Relaxed structures from a DFT study of these cases:
- H2 adsorbed on methylated amorphous SiO2 (a model of SiOCH), with 2.8 Si-CH3 and 1.4 OH per nm², carrying the product of O-H* + Ru(EtCp)2 → O-Ru(EtCp)* + EtCpH
- the reaction Ru(EtCp)* + H2 → RuH(EtCp)* + H* (with that H on an atom that held the fragment) on methylated amorphous SiO2 (a model of SiOCH), with 2.8 Si-CH3 and 1.4 OH per nm², carrying the product of O-H* + Ru(EtCp)2 → O-Ru(EtCp)* + EtCpH
- the reaction Ru(EtCp)* + H2 → RuH* + EtCpH on methylated amorphous SiO2 (a model of SiOCH), with 2.8 Si-CH3 and 1.4 OH per nm², carrying the product of O-H* + Ru(EtCp)2 → O-Ru(EtCp)* + EtCpH

They can include metastable forms and reference structures, such as a clean host or a free molecule. Learned potentials proposed many of the starting structures, and made any amorphous part.

A slab (C11H30O56RuSi29), relaxed in r2SCAN+rVV10 with the first 34 atoms held:
127
Lattice="12.0481 0 0 -0.1842 12.0409 0 0 0 30" pbc="T T F"
H 6.495 8.504 6
H 1.397 2.37 6.221
H 5.891 4.253 6.189
H 11.44 11.547 6.235
O 0.269 11.591 6.618
O 0.771 2.226 6.933
O 8.161 3.645 7.092
H 10.633 4.226 7.212
Si 6.606 3.958 7.436
Si 6.571 8.685 7.449
Si 0.771 0.764 7.654
O 7.192 10.182 7.744
H 2.94 4.14 7.884
Si 9.444 3.98 8.027
O 5.941 2.668 8.148
O 7.549 7.546 8.092
O 5.076 8.57 8.086
O 2.237 0.405 8.21
O 6.488 5.182 8.481
O 9.145 0.083 8.704
O 11.695 0.874 8.784
O 9.067 5.368 8.81
O 3.884 10.753 8.875
O 9.703 2.679 8.951
Si 7.654 6.183 8.968
Si 7.948 10.878 9.001
Si 3.326 0.06 9.346
Si 10.2 1.178 9.301
Si 4.285 9.267 9.312
O 8.806 9.659 9.647
O 2.968 8.441 9.835
O 6.863 11.426 10.101
O 5.329 9.28 10.562
O 2.308 11.819 10.685
Si 3.018 4.303 9.329
O 3.02 5.897 9.469
O 4.474 1.163 9.662
Si 5.368 2.514 9.671
O 4.381 3.743 9.991
O 1.795 3.615 10.145
O 7.304 6.465 10.515
Si 2.849 7.025 10.582
O 6.532 2.628 10.817
O 10.324 1.085 10.903
Si 9.206 9.484 11.212
O 1.407 6.787 11.292
O 11.725 3.257 11.541
O 10.683 10.032 11.476
O 4.132 7.036 11.589
Si 1.294 3.321 11.657
O 9.023 7.968 11.717
Si 7.095 11.468 11.715
Si 10.464 2.326 11.934
O 9.04 3.157 11.866
Si 7.677 7.094 11.949
Si 4.972 8.403 11.919
Si 7.581 2.413 12.041
Si 2.003 0.299 12.128
O 7.934 0.847 12.061
O 8.171 10.346 12.095
O 1.977 1.936 12.195
O 0.313 11.845 12.336
O 6.411 7.965 12.517
O 1.682 4.572 12.65
O 5.865 11.274 12.747
Si 1.157 6.123 12.758
Si 11.423 10.621 12.788
O 3.984 9.254 12.872
O 8.003 5.963 13.03
O 0.279 9.371 13.281
O 2.741 11.626 13.256
O 10.753 1.822 13.421
O 11.7 6.122 13.373
O 7.084 2.755 13.548
O 1.927 7.18 13.742
H 9.23 3.882 13.762
O 10.381 11.245 13.866
Si 3.356 10.29 13.951
Si 1.131 8.492 14.34
Si 5.969 11.253 14.411
Si 10.357 0.702 14.545
O 9.178 4.291 14.637
Si 8.501 5.778 14.57
H 0.858 2.24 14.65
H 7.063 9.118 14.696
H 8.275 10.393 14.729
O 8.787 1.004 14.847
O 6.227 0.734 14.941
Si 7.403 1.858 14.916
Si 11.292 6.5 14.943
O 2.269 9.505 14.88
H 1.628 2.455 14.957
O 9.702 6.825 14.951
C 7.27 10.129 15.05
O 4.524 10.734 14.952
H 6.231 5.458 15.422
O 0.059 7.87 15.382
C 7.095 6.053 15.72
H 6.805 7.106 15.687
O 11.25 0.836 15.843
H 11.367 4.206 15.848
H 3.955 1.093 16.096
H 0.844 5.075 16.117
C 11.803 5.17 16.11
H 7.236 10.128 16.142
Ru 1.076 1.44 16.229
C 7.246 2.77 16.502
H 6.33 3.361 16.54
H 8.096 3.415 16.704
C 3.129 1.142 16.79
H 7.35 5.811 16.752
H 2.254 11.054 16.861
H 11.487 5.427 17.125
C 2.322 0.03 17.205
H 7.184 2.015 17.29
H 2.987 3.315 17.317
C 2.621 2.306 17.436
C 1.339 0.503 18.129
H 10.812 2.41 18.098
C 1.49 1.928 18.244
H 0.773 3.868 18.647
H 0.376 11.95 18.579
C 11.226 2.484 19.106
C 0.655 2.86 19.055
H 11.077 1.52 19.596
H 10.659 3.23 19.665
H 1.067 2.891 20.072

A slab (C11H30O56RuSi29), relaxed in r2SCAN+rVV10 with the first 34 atoms held:
127
Lattice="12.0481 0 0 -0.1842 12.0409 0 0 0 30" pbc="T T F"
H 6.495 8.504 6
H 1.397 2.37 6.221
H 5.891 4.253 6.189
H 11.44 11.547 6.235
O 0.269 11.591 6.618
O 0.771 2.226 6.933
O 8.161 3.645 7.092
H 10.633 4.226 7.212
Si 6.606 3.958 7.436
Si 6.571 8.685 7.449
Si 0.771 0.764 7.654
O 7.192 10.182 7.744
H 2.94 4.14 7.884
Si 9.444 3.98 8.027
O 5.941 2.668 8.148
O 7.549 7.546 8.092
O 5.076 8.57 8.086
O 2.237 0.405 8.21
O 6.488 5.182 8.481
O 9.145 0.083 8.704
O 11.695 0.874 8.784
O 9.067 5.368 8.81
O 3.884 10.753 8.875
O 9.703 2.679 8.951
Si 7.654 6.183 8.968
Si 7.948 10.878 9.001
Si 3.326 0.06 9.346
Si 10.2 1.178 9.301
Si 4.285 9.267 9.312
O 8.806 9.659 9.647
O 2.968 8.441 9.835
O 6.863 11.426 10.101
O 5.329 9.28 10.562
O 2.308 11.819 10.685
Si 3.014 4.298 9.33
O 3.002 5.893 9.471
O 4.472 1.165 9.662
Si 5.367 2.516 9.67
O 4.384 3.748 9.988
O 1.804 3.594 10.15
O 7.302 6.465 10.514
Si 2.844 7.024 10.581
O 6.532 2.629 10.813
O 10.32 1.085 10.902
Si 9.201 9.484 11.215
O 1.403 6.796 11.296
O 11.725 3.258 11.529
O 10.676 10.032 11.494
O 4.132 7.03 11.582
Si 1.293 3.312 11.663
O 9.018 7.968 11.718
Si 7.092 11.47 11.714
Si 10.463 2.332 11.928
O 9.038 3.16 11.861
Si 7.674 7.092 11.948
Si 4.97 8.397 11.914
Si 7.58 2.417 12.038
Si 2 0.295 12.13
O 7.928 0.85 12.063
O 8.168 10.348 12.097
O 1.97 1.93 12.214
O 0.311 11.838 12.33
O 6.408 7.962 12.518
O 1.68 4.573 12.642
O 5.859 11.27 12.743
Si 1.152 6.119 12.757
Si 11.421 10.624 12.8
O 3.98 9.245 12.866
O 7.999 5.958 13.027
O 0.273 9.373 13.301
O 2.733 11.612 13.259
O 10.757 1.833 13.414
O 11.695 6.121 13.372
O 7.076 2.763 13.541
O 1.924 7.171 13.745
H 9.242 3.887 13.779
Si 3.356 10.274 13.949
O 10.4 11.26 13.896
Si 1.131 8.482 14.346
Si 5.968 11.252 14.406
Si 10.361 0.734 14.547
Si 8.492 5.783 14.57
O 9.167 4.297 14.65
H 7.084 9.124 14.687
H 8.28 10.414 14.728
O 8.786 1.024 14.839
H 3.125 3.13 14.783
O 6.229 0.732 14.931
Si 7.394 1.865 14.909
Si 11.282 6.492 14.941
O 9.694 6.835 14.941
O 2.277 9.487 14.884
O 4.529 10.719 14.947
C 7.278 10.136 15.045
H 1.511 2.557 15.222
H 6.219 5.477 15.417
O 0.057 7.86 15.387
H 3.338 0.785 15.478
C 2.51 2.774 15.609
C 7.085 6.068 15.716
H 6.8 7.122 15.68
O 11.258 0.948 15.83
H 11.45 4.177 15.788
C 11.781 5.164 16.111
H 7.239 10.131 16.137
C 3.126 1.536 16.24
H 0.82 5.161 16.207
H 11.485 10.586 16.216
H 2.422 3.585 16.335
C 7.224 2.78 16.492
H 6.317 3.386 16.513
H 4.105 1.779 16.674
H 8.081 3.412 16.706
H 7.336 5.826 16.749
H -0.056 10.276 16.832
Ru 0.253 11.957 17.021
H 11.363 5.362 17.101
C 2.304 0.909 17.313
H 7.138 2.028 17.281
H 2.894 10.846 17.288
C 2.229 11.572 17.73
H 0.946 2.54 18.032
C 1.304 1.527 18.127
C 1.31 11.349 18.794
C 0.775 0.527 19.013
H 1.141 10.416 19.309
H 12.03 0.671 19.731

A slab (C11H30O56RuSi29), relaxed in r2SCAN+rVV10 with the first 34 atoms held:
127
Lattice="12.0481 0 0 -0.1842 12.0409 0 0 0 30" pbc="T T F"
H 6.495 8.504 6
H 1.397 2.37 6.221
H 5.891 4.253 6.189
H 11.44 11.547 6.235
O 0.269 11.591 6.618
O 0.771 2.226 6.933
O 8.161 3.645 7.092
H 10.633 4.226 7.212
Si 6.606 3.958 7.436
Si 6.571 8.685 7.449
Si 0.771 0.764 7.654
O 7.192 10.182 7.744
H 2.94 4.14 7.884
Si 9.444 3.98 8.027
O 5.941 2.668 8.148
O 7.549 7.546 8.092
O 5.076 8.57 8.086
O 2.237 0.405 8.21
O 6.488 5.182 8.481
O 9.145 0.083 8.704
O 11.695 0.874 8.784
O 9.067 5.368 8.81
O 3.884 10.753 8.875
O 9.703 2.679 8.951
Si 7.654 6.183 8.968
Si 7.948 10.878 9.001
Si 3.326 0.06 9.346
Si 10.2 1.178 9.301
Si 4.285 9.267 9.312
O 8.806 9.659 9.647
O 2.968 8.441 9.835
O 6.863 11.426 10.101
O 5.329 9.28 10.562
O 2.308 11.819 10.685
Si 3.017 4.302 9.329
O 3.021 5.897 9.468
O 4.474 1.163 9.663
Si 5.368 2.514 9.671
O 4.38 3.742 9.991
O 1.795 3.615 10.147
O 7.306 6.465 10.516
Si 2.851 7.024 10.581
O 6.535 2.631 10.814
O 10.325 1.085 10.903
Si 9.205 9.485 11.213
O 1.408 6.785 11.29
O 11.725 3.253 11.546
O 10.681 10.037 11.475
O 4.133 7.036 11.588
Si 1.294 3.319 11.659
O 9.024 7.969 11.718
Si 7.094 11.468 11.715
Si 10.466 2.321 11.939
O 9.043 3.153 11.875
Si 7.68 7.094 11.949
Si 4.973 8.401 11.918
Si 7.581 2.412 12.041
Si 2.005 0.298 12.129
O 7.934 0.848 12.057
O 8.17 10.346 12.096
O 1.977 1.935 12.198
O 0.316 11.842 12.34
O 6.412 7.964 12.517
O 1.682 4.571 12.651
Si 1.156 6.121 12.756
Si 11.424 10.618 12.788
O 5.865 11.277 12.75
O 3.988 9.254 12.87
O 8.007 5.965 13.032
O 0.278 9.363 13.274
O 2.745 11.627 13.255
O 10.761 1.811 13.425
O 11.699 6.126 13.368
O 7.076 2.754 13.546
O 1.929 7.175 13.741
H 9.225 3.883 13.754
Si 3.359 10.29 13.948
O 10.388 11.237 13.875
Si 1.132 8.489 14.334
Si 5.967 11.257 14.414
Si 10.348 0.695 14.547
O 9.182 4.289 14.63
Si 8.505 5.776 14.571
H 0.912 2.09 14.661
H 7.054 9.119 14.704
H 8.272 10.388 14.725
O 8.775 0.995 14.827
O 6.219 0.735 14.948
Si 7.395 1.856 14.913
Si 11.297 6.499 14.941
O 2.269 9.504 14.87
H 1.651 2.357 15.007
O 9.706 6.821 14.958
O 4.525 10.729 14.954
C 7.268 10.131 15.052
H 6.233 5.461 15.419
O 0.063 7.871 15.38
C 7.098 6.052 15.72
H 6.813 7.105 15.69
H 11.374 4.207 15.849
O 11.212 0.828 15.865
H 0.866 5.062 16.066
C 11.826 5.168 16.097
H 7.24 10.134 16.144
Ru 0.986 1.506 16.342
C 7.26 2.77 16.5
H 6.358 3.382 16.539
H 3.607 0.331 16.557
H 8.125 3.396 16.7
H 7.351 5.805 16.752
H 3.412 2.998 16.904
H 1.789 10.321 17.039
C 2.851 0.847 17.132
H 11.549 5.428 17.121
H 7.182 2.017 17.287
C 2.757 2.253 17.329
H 11.351 10.775 17.259
C 1.768 0.209 17.856
C 1.358 10.778 17.932
C 1.583 2.511 18.098
H 11.852 9.285 18.074
C -0.103 10.372 18.081
H 1.214 3.486 18.381
C 0.995 1.243 18.457
H 1.944 10.397 18.778
H 0.088 1.111 19.025
H 11.519 10.739 19.018

A slab (C11H30O56RuSi29), relaxed in r2SCAN+rVV10 with the first 34 atoms held:
127
Lattice="12.0481 0 0 -0.1842 12.0409 0 0 0 30" pbc="T T F"
H 6.495 8.504 6
H 1.397 2.37 6.221
H 5.891 4.253 6.189
H 11.44 11.547 6.235
O 0.269 11.591 6.618
O 0.771 2.226 6.933
O 8.161 3.645 7.092
H 10.633 4.226 7.212
Si 6.606 3.958 7.436
Si 6.571 8.685 7.449
Si 0.771 0.764 7.654
O 7.192 10.182 7.744
H 2.94 4.14 7.884
Si 9.444 3.98 8.027
O 5.941 2.668 8.148
O 7.549 7.546 8.092
O 5.076 8.57 8.086
O 2.237 0.405 8.21
O 6.488 5.182 8.481
O 9.145 0.083 8.704
O 11.695 0.874 8.784
O 9.067 5.368 8.81
O 3.884 10.753 8.875
O 9.703 2.679 8.951
Si 7.654 6.183 8.968
Si 7.948 10.878 9.001
Si 3.326 0.06 9.346
Si 10.2 1.178 9.301
Si 4.285 9.267 9.312
O 8.806 9.659 9.647
O 2.968 8.441 9.835
O 6.863 11.426 10.101
O 5.329 9.28 10.562
O 2.308 11.819 10.685
Si 3.017 4.299 9.331
O 3.009 5.894 9.467
O 4.471 1.166 9.663
Si 5.368 2.515 9.671
O 4.387 3.749 9.988
O 1.81 3.601 10.161
O 7.301 6.466 10.513
Si 2.847 7.023 10.58
O 6.533 2.63 10.814
O 10.318 1.081 10.902
Si 9.199 9.487 11.218
O 1.407 6.783 11.293
O 11.728 3.245 11.53
O 10.669 10.041 11.506
O 4.134 7.03 11.582
Si 1.295 3.308 11.67
O 9.02 7.969 11.717
Si 7.09 11.473 11.714
Si 10.462 2.325 11.93
O 9.04 3.16 11.857
Si 7.677 7.09 11.946
Si 4.975 8.395 11.915
Si 7.582 2.419 12.038
Si 1.999 0.293 12.129
O 7.928 0.851 12.063
O 8.162 10.347 12.099
O 1.981 1.931 12.228
O 0.305 11.853 12.323
O 6.412 7.96 12.517
O 1.667 4.566 12.662
O 5.855 11.276 12.742
Si 1.145 6.117 12.757
Si 11.424 10.636 12.806
O 3.993 9.24 12.876
O 7.999 5.951 13.02
O 2.733 11.596 13.246
O 0.298 9.39 13.284
O 10.748 1.831 13.418
O 11.685 6.13 13.365
O 7.081 2.769 13.542
O 1.918 7.166 13.745
H 9.253 3.885 13.786
O 10.422 11.268 13.92
Si 3.36 10.271 13.953
Si 1.133 8.487 14.336
Si 5.966 11.261 14.405
Si 10.355 0.742 14.568
Si 8.488 5.783 14.564
O 9.178 4.304 14.653
H 7.072 9.13 14.69
H 8.275 10.414 14.729
O 8.774 1.013 14.837
O 6.217 0.743 14.926
Si 7.391 1.868 14.911
Si 11.267 6.519 14.93
O 9.678 6.849 14.93
O 2.289 9.473 14.885
O 4.524 10.737 14.95
H 3.5 1.193 15.005
C 7.271 10.142 15.045
H 1.726 3.206 15.264
H 6.22 5.449 15.416
O 0.041 7.886 15.369
C 7.077 6.059 15.707
H 6.774 7.107 15.659
H 11.447 4.211 15.796
O 11.206 0.981 15.871
C 2.967 1.45 15.905
C 2.038 2.543 16.057
C 11.77 5.202 16.113
H 7.234 10.139 16.138
H 0.808 5.215 16.229
H 0.355 11.046 16.202
Ru 1.052 0.695 16.449
C 7.224 2.777 16.497
H 6.296 3.349 16.537
H 1.161 11.043 16.5
H 8.065 3.433 16.7
H 7.332 5.833 16.743
H 11.336 5.405 17.096
C 3.098 0.801 17.165
H 7.177 2.018 17.283
H 3.529 11.975 17.35
C 1.565 2.526 17.391
H 0.815 3.177 17.814
C 2.193 1.414 18.086
H 1.462 10.985 19.274
C 1.98 1.069 19.522
H 3.13 11.401 19.674
H 0.95 1.321 19.79
C 2.087 11.655 19.866
H 2.62 1.725 20.127
H 1.889 11.463 20.921

A slab (C11H28O56RuSi29), relaxed in r2SCAN+rVV10 with the first 34 atoms held:
125
Lattice="12.0481 0 0 -0.1842 12.0409 0 0 0 30" pbc="T T F"
H 6.495 8.504 6
H 1.397 2.37 6.221
H 5.891 4.253 6.189
H 11.44 11.547 6.235
O 0.269 11.591 6.618
O 0.771 2.226 6.933
O 8.161 3.645 7.092
H 10.633 4.226 7.212
Si 6.606 3.958 7.436
Si 6.571 8.685 7.449
Si 0.771 0.764 7.654
O 7.192 10.182 7.744
H 2.94 4.14 7.884
Si 9.444 3.98 8.027
O 5.941 2.668 8.148
O 7.549 7.546 8.092
O 5.076 8.57 8.086
O 2.237 0.405 8.21
O 6.488 5.182 8.481
O 9.145 0.083 8.704
O 11.695 0.874 8.784
O 9.067 5.368 8.81
O 3.884 10.753 8.875
O 9.703 2.679 8.951
Si 7.654 6.183 8.968
Si 7.948 10.878 9.001
Si 3.326 0.06 9.346
Si 10.2 1.178 9.301
Si 4.285 9.267 9.312
O 8.806 9.659 9.647
O 2.968 8.441 9.835
O 6.863 11.426 10.101
O 5.329 9.28 10.562
O 2.308 11.819 10.685
Si 3.017 4.3 9.332
O 3.012 5.895 9.465
O 4.472 1.165 9.662
Si 5.369 2.514 9.672
O 4.386 3.747 9.989
O 1.807 3.61 10.165
O 7.299 6.467 10.513
Si 2.849 7.023 10.58
O 6.532 2.624 10.82
O 10.32 1.084 10.903
Si 9.202 9.479 11.213
O 1.41 6.79 11.293
O 11.726 3.252 11.538
O 10.679 10.028 11.475
O 4.136 7.028 11.581
Si 1.294 3.318 11.675
O 9.018 7.964 11.719
Si 7.095 11.465 11.714
Si 10.464 2.327 11.931
O 9.04 3.155 11.865
Si 7.672 7.089 11.948
Si 4.971 8.397 11.914
Si 7.582 2.411 12.044
Si 1.999 0.301 12.128
O 7.932 0.844 12.068
O 8.173 10.345 12.096
O 1.978 1.937 12.224
O 0.305 11.854 12.316
O 6.408 7.964 12.518
O 1.663 4.577 12.666
O 5.862 11.262 12.739
Si 1.14 6.13 12.757
Si 11.43 10.623 12.776
O 3.973 9.242 12.862
O 7.986 5.947 13.021
O 11.672 6.153 13.342
O 0.303 9.383 13.257
O 2.732 11.614 13.253
O 10.753 1.824 13.421
O 7.089 2.751 13.553
H 9.247 3.884 13.78
O 1.91 7.173 13.755
Si 3.35 10.274 13.944
O 10.398 11.245 13.87
Si 1.121 8.498 14.338
Si 5.97 11.238 14.402
Si 10.354 0.702 14.527
O 9.178 4.299 14.649
Si 8.48 5.775 14.565
H 7.068 9.102 14.696
H 8.276 10.38 14.733
O 6.236 0.717 14.931
O 8.795 1.003 14.858
Si 7.399 1.85 14.921
Si 11.258 6.528 14.913
O 9.666 6.846 14.926
O 2.268 9.498 14.882
O 4.525 10.72 14.937
C 7.269 10.115 15.047
H 3.301 0.959 15.26
H 2.281 3.454 15.371
H 6.222 5.411 15.429
O 0.016 7.902 15.356
H 11.547 4.204 15.717
C 7.069 6.037 15.711
H 6.749 7.08 15.657
O 11.271 0.846 15.826
C 2.897 1.438 16.138
C 11.804 5.205 16.064
H 7.228 10.117 16.14
C 2.359 2.765 16.199
H 0.841 5.276 16.174
C 7.229 2.754 16.508
H 6.285 3.299 16.558
Ru 0.867 1.38 16.677
H 8.052 3.435 16.702
H 7.332 5.823 16.748
H 2.892 10.826 17.001
H 11.364 5.348 17.054
H 7.21 1.996 17.295
C 2.78 0.84 17.438
H 5.137 11.888 17.411
C 1.918 2.991 17.546
C 3.045 11.516 17.832
H 1.428 3.878 17.915
C 4.523 11.518 18.233
C 2.187 1.813 18.299
H 4.856 10.509 18.483
H 2.429 11.162 18.664
H 4.878 0.12 19.099
H 1.919 1.648 19.332

A slab (C4H20O56RuSi29), relaxed in r2SCAN+rVV10 with the first 34 atoms held:
110
Lattice="12.0481 0 0 -0.1842 12.0409 0 0 0 30" pbc="T T F"
H 6.495 8.504 6
H 1.397 2.37 6.221
H 5.891 4.253 6.189
H 11.44 11.547 6.235
O 0.269 11.591 6.618
O 0.771 2.226 6.933
O 8.161 3.645 7.092
H 10.633 4.226 7.212
Si 6.606 3.958 7.436
Si 6.571 8.685 7.449
Si 0.771 0.764 7.654
O 7.192 10.182 7.744
H 2.94 4.14 7.884
Si 9.444 3.98 8.027
O 5.941 2.668 8.148
O 7.549 7.546 8.092
O 5.076 8.57 8.086
O 2.237 0.405 8.21
O 6.488 5.182 8.481
O 9.145 0.083 8.704
O 11.695 0.874 8.784
O 9.067 5.368 8.81
O 3.884 10.753 8.875
O 9.703 2.679 8.951
Si 7.654 6.183 8.968
Si 7.948 10.878 9.001
Si 3.326 0.06 9.346
Si 10.2 1.178 9.301
Si 4.285 9.267 9.312
O 8.806 9.659 9.647
O 2.968 8.441 9.835
O 6.863 11.426 10.101
O 5.329 9.28 10.562
O 2.308 11.819 10.685
Si 3.035 4.306 9.329
O 3.042 5.897 9.503
O 4.471 1.162 9.661
Si 5.376 2.506 9.679
O 4.394 3.74 9.993
O 1.806 3.603 10.121
O 7.245 6.447 10.509
Si 2.824 7.036 10.597
O 10.309 1.089 10.894
O 6.513 2.59 10.859
Si 9.166 9.419 11.211
O 1.367 6.8 11.268
O 11.671 3.32 11.428
O 10.673 9.85 11.481
Si 1.233 3.349 11.61
O 4.066 7.088 11.65
O 8.941 7.914 11.714
Si 7.109 11.463 11.714
O 9.018 3.17 11.838
Si 10.45 2.364 11.877
Si 4.919 8.454 11.936
Si 7.587 7.064 11.958
Si 1.871 0.303 12.072
O 7.979 0.826 12.069
Si 7.59 2.384 12.068
O 8.163 10.319 12.091
O 0.208 11.768 12.065
O 1.844 1.932 12.174
O 6.345 7.972 12.532
O 1.624 4.578 12.614
Si 1.102 6.129 12.731
Si 11.422 10.556 12.718
O 5.873 11.3 12.743
O 3.93 9.389 12.83
O 7.89 5.937 13.049
O 10.821 1.853 13.339
O 11.639 6.15 13.316
O 0.383 9.416 13.259
O 2.489 11.675 13.384
O 7.179 2.691 13.606
H 9.217 3.91 13.72
O 1.894 7.147 13.733
O 10.383 11.23 13.765
Si 3.294 10.315 14.006
Si 1.133 8.473 14.344
Si 10.531 0.692 14.449
Si 5.986 11.23 14.408
O 9.184 4.302 14.602
Si 8.456 5.766 14.573
H 6.99 9.008 14.618
H 8.218 10.264 14.757
Ru 1.511 0.701 14.891
Si 11.24 6.509 14.898
O 9.649 6.838 14.907
O 2.316 9.411 14.92
O 4.479 10.871 14.913
O 6.453 0.653 14.995
O 9.032 1.047 14.962
Si 7.581 1.819 14.98
C 7.195 9.998 15.024
O -0.004 7.889 15.328
O 11.731 0.738 15.518
H 6.23 5.38 15.511
H 11.436 4.194 15.722
H 6.766 7.045 15.749
C 7.087 6.001 15.772
C 11.795 5.173 16.033
H 1.766 11.726 15.961
H 0.839 5.154 16.066
H 7.122 9.954 16.113
C 7.385 2.731 16.557
H 6.443 3.277 16.594
H 8.207 3.413 16.756
H 7.388 5.771 16.794
H 11.445 5.363 17.05
H 7.36 1.979 17.349

A slab (C4H20O56RuSi29, net moment 2 μB), relaxed in r2SCAN+rVV10 with the first 34 atoms held:
110
Lattice="12.0481 0 0 -0.1842 12.0409 0 0 0 30" pbc="T T F"
H 6.495 8.504 6
H 1.397 2.37 6.221
H 5.891 4.253 6.189
H 11.44 11.547 6.235
O 0.269 11.591 6.618
O 0.771 2.226 6.933
O 8.161 3.645 7.092
H 10.633 4.226 7.212
Si 6.606 3.958 7.436
Si 6.571 8.685 7.449
Si 0.771 0.764 7.654
O 7.192 10.182 7.744
H 2.94 4.14 7.884
Si 9.444 3.98 8.027
O 5.941 2.668 8.148
O 7.549 7.546 8.092
O 5.076 8.57 8.086
O 2.237 0.405 8.21
O 6.488 5.182 8.481
O 9.145 0.083 8.704
O 11.695 0.874 8.784
O 9.067 5.368 8.81
O 3.884 10.753 8.875
O 9.703 2.679 8.951
Si 7.654 6.183 8.968
Si 7.948 10.878 9.001
Si 3.326 0.06 9.346
Si 10.2 1.178 9.301
Si 4.285 9.267 9.312
O 8.806 9.659 9.647
O 2.968 8.441 9.835
O 6.863 11.426 10.101
O 5.329 9.28 10.562
O 2.308 11.819 10.685
Si 3.026 4.31 9.326
O 3.041 5.903 9.475
O 4.469 1.162 9.664
Si 5.37 2.51 9.676
O 4.382 3.739 9.991
O 1.791 3.631 10.127
O 7.296 6.462 10.516
Si 2.847 7.029 10.586
O 6.515 2.602 10.843
O 10.331 1.088 10.898
Si 9.202 9.464 11.206
O 1.397 6.795 11.276
O 10.692 9.994 11.449
O 11.708 3.283 11.501
Si 1.273 3.353 11.635
O 4.116 7.053 11.609
O 9.013 7.953 11.715
Si 7.106 11.464 11.716
O 9.021 3.171 11.818
Si 10.447 2.355 11.9
Si 4.964 8.416 11.923
Si 7.664 7.085 11.956
Si 1.984 0.323 12.11
O 7.96 0.836 12.07
Si 7.586 2.4 12.055
O 8.174 10.332 12.087
O 1.955 1.955 12.163
O 0.295 11.838 12.327
O 6.4 7.968 12.519
O 1.667 4.589 12.632
Si 1.141 6.139 12.747
O 5.877 11.272 12.749
Si 11.394 10.596 12.771
O 3.968 9.3 12.85
O 7.984 5.961 13.043
O 0.272 9.378 13.289
O 2.692 11.662 13.325
O 10.729 1.855 13.385
O 11.686 6.145 13.352
O 7.149 2.728 13.58
O 1.922 7.193 13.725
H 9.229 3.887 13.78
O 10.31 11.256 13.778
Si 3.372 10.284 13.988
Si 1.123 8.489 14.349
Si 6.012 11.232 14.416
Si 10.417 0.711 14.509
Si 8.493 5.782 14.586
H 7.109 9.078 14.641
Ru 1.274 0.482 14.718
O 9.174 4.298 14.651
H 8.304 10.366 14.742
Si 11.289 6.489 14.94
O 9.701 6.827 14.948
O 2.269 9.502 14.883
O 6.342 0.694 14.955
O 8.906 1.052 14.981
Si 7.475 1.855 14.97
C 7.295 10.079 15.031
O 4.553 10.743 14.95
O 0.053 7.864 15.379
H 6.231 5.458 15.459
O 11.576 0.756 15.609
H 11.463 4.165 15.743
C 7.094 6.062 15.741
H 6.798 7.112 15.702
H 2.103 0.763 16.018
H 0.88 5.103 16.083
C 11.836 5.138 16.058
H 7.24 10.043 16.122
C 7.246 2.779 16.534
H 6.31 3.338 16.539
H 8.071 3.45 16.754
H 7.359 5.832 16.773
H 11.495 5.323 17.079
H 7.185 2.032 17.329

A slab (C4H20O56RuSi29, net moment 2 μB), relaxed in r2SCAN+rVV10 with the first 34 atoms held:
110
Lattice="12.0481 0 0 -0.1842 12.0409 0 0 0 30" pbc="T T F"
H 6.495 8.504 6
H 1.397 2.37 6.221
H 5.891 4.253 6.189
H 11.44 11.547 6.236
O 0.269 11.59 6.618
O 0.771 2.226 6.933
O 8.161 3.645 7.092
H 10.634 4.226 7.212
Si 6.606 3.958 7.436
Si 6.571 8.685 7.449
Si 0.771 0.764 7.654
O 7.192 10.182 7.744
H 2.94 4.14 7.884
Si 9.444 3.98 8.027
O 5.941 2.668 8.148
O 7.549 7.546 8.092
O 5.076 8.57 8.086
O 2.237 0.405 8.21
O 6.488 5.182 8.481
O 9.145 0.083 8.704
O 11.695 0.874 8.784
O 9.067 5.368 8.81
O 3.884 10.753 8.875
O 9.703 2.679 8.951
Si 7.654 6.183 8.968
Si 7.948 10.878 9.001
Si 3.326 0.06 9.347
Si 10.2 1.178 9.301
Si 4.285 9.267 9.312
O 8.806 9.659 9.647
O 2.968 8.441 9.835
O 6.863 11.426 10.101
O 5.329 9.28 10.562
O 2.308 11.819 10.685
Si 3.021 4.301 9.335
O 3.026 5.896 9.481
O 4.478 1.161 9.666
Si 5.378 2.51 9.681
O 4.387 3.738 9.993
O 1.797 3.625 10.162
O 7.296 6.473 10.513
Si 2.855 7.028 10.59
O 6.536 2.616 10.845
O 10.331 1.076 10.9
Si 9.205 9.465 11.202
O 1.423 6.803 11.317
O 10.692 10.012 11.397
O 11.725 3.257 11.565
O 4.133 7.048 11.602
Si 1.293 3.337 11.677
O 9.017 7.956 11.722
Si 7.101 11.447 11.717
O 9.058 3.128 11.892
Si 4.959 8.421 11.93
Si 10.483 2.298 11.951
Si 7.66 7.094 11.954
Si 2.005 0.324 12.114
O 7.943 0.821 12.069
Si 7.596 2.387 12.067
O 8.195 10.34 12.095
O 1.971 1.949 12.208
O 0.322 11.831 12.268
O 6.402 7.983 12.521
O 1.687 4.587 12.664
Si 11.477 10.566 12.685
Si 1.174 6.136 12.78
O 5.881 11.227 12.759
O 3.941 9.259 12.884
O 7.966 5.958 13.034
O 0.363 9.297 13.082
O 2.752 11.673 13.25
O 10.803 1.735 13.411
O 11.711 6.158 13.371
O 7.154 2.698 13.597
H 9.231 3.893 13.72
O 1.949 7.191 13.782
Si 3.36 10.342 13.946
O 10.475 11.118 13.851
Si 1.111 8.51 14.282
Si 6.003 11.192 14.428
Si 10.456 0.604 14.53
O 9.236 4.307 14.593
Si 8.5 5.766 14.565
H 7.055 9.02 14.695
H 8.282 10.281 14.734
O 8.908 0.93 14.891
Si 11.27 6.544 14.931
O 9.677 6.848 14.924
O 2.16 9.637 14.864
O 6.343 0.656 14.966
Si 7.508 1.784 14.953
O 4.535 10.719 14.953
C 7.273 10.027 15.052
O -0.003 7.966 15.313
H 6.261 5.359 15.46
Ru 0.583 11.219 15.576
C 7.109 5.984 15.742
H 6.781 7.025 15.728
O 11.485 0.621 15.751
H 11.457 4.275 15.859
H 0.873 5.23 16.147
C 11.829 5.264 16.122
H 7.241 10.023 16.145
C 7.389 2.699 16.535
H 6.466 3.275 16.598
H 1.672 11.765 16.558
H 8.237 3.356 16.704
H 7.395 5.741 16.766
H 11.488 5.505 17.132
H 7.366 1.95 17.33
